Relaxed surfaces of Ti3SiB5 (Cmcm)

Miller indices refer to the conventional cell with roughly a = 3.2 Å, b = 34.7 Å, c = 3.0 Å. A slab's termination, or an adsorbate's site, needn't be the most stable one. Unless it was free, the lattice is the bulk crystal's, which may come from another functional.

A (010) slab (10 B, 2 Si and 6 Ti atoms), relaxed in r2SCAN:
18
Lattice="3.0301 0 0 0 3.2489 0 0 0 30.4998" pbc="T T F"
Si 0.758 0 7.404
Ti 2.273 1.624 8.77
B 0.758 0 9.542
B 2.273 0 10.448
Ti 0.758 1.624 11.326
B 2.273 0 12.196
B 0.758 0 13.074
Ti 2.273 1.624 13.936
B 0.758 0 14.812
B 2.273 0 15.687
Ti 0.758 1.624 16.564
B 2.273 0 17.426
B 0.758 0 18.304
Ti 2.273 1.624 19.174
B 0.758 0 20.052
B 2.273 0 20.958
Ti 0.758 1.624 21.73
Si 2.273 0 23.096

A (010) slab with Si2 beyond the crystal's formula (20 B, 6 Si and 12 Ti atoms), relaxed in r2SCAN:
38
Lattice="3.2489 0 0 0 6.0602 0 0 0 33.0943" pbc="T T F"
Si 0 0.758 7.446
Si 1.624 2.233 8.652
Si 1.624 5.343 8.653
Ti 0 0.758 10.091
Ti 0 3.788 10.071
B 1.624 2.265 10.848
B 1.624 5.31 10.848
B 1.624 3.788 11.727
B 1.624 0.758 11.757
Ti 0 2.277 12.618
Ti 0 5.298 12.617
B 1.624 0.758 13.499
B 1.624 3.788 13.493
B 1.624 2.273 14.367
B 1.624 5.302 14.367
Ti 0 0.758 15.24
Ti 0 3.788 15.232
B 1.624 2.273 16.112
B 1.624 5.302 16.112
B 1.624 0.757 16.982
B 1.624 3.788 16.982
Ti 0 2.273 17.855
Ti 0 5.303 17.862
B 1.624 0.757 18.727
B 1.624 3.788 18.727
B 1.624 2.272 19.596
B 1.624 5.303 19.601
Ti 0 0.753 20.476
Ti 0 3.792 20.477
B 1.624 2.272 21.337
B 1.624 5.303 21.368
B 1.624 0.765 22.246
B 1.624 3.78 22.246
Ti 0 2.272 23.004
Ti 0 5.302 23.023
Si 1.624 0.797 24.442
Si 1.624 3.747 24.441
Si 0 2.272 25.648

A (010) slab with Si2 beyond the crystal's formula (10 B, 4 Si and 6 Ti atoms), relaxed in r2SCAN:
20
Lattice="3.0301 0 0 0 3.2489 0 0 0 33.0943" pbc="T T F"
Si 2.273 0 7.447
Si 0.758 1.624 8.659
Ti 2.273 0 10.088
B 0.758 1.624 10.848
B 2.273 1.624 11.744
Ti 0.758 0 12.624
B 2.273 1.624 13.495
B 0.758 1.624 14.369
Ti 2.273 0 15.235
B 0.758 1.624 16.111
B 2.273 1.624 16.983
Ti 0.758 0 17.86
B 2.273 1.624 18.725
B 0.758 1.624 19.6
Ti 2.273 0 20.47
B 0.758 1.624 21.35
B 2.273 1.624 22.246
Ti 0.758 0 23.006
Si 2.273 1.624 24.435
Si 0.758 0 25.647
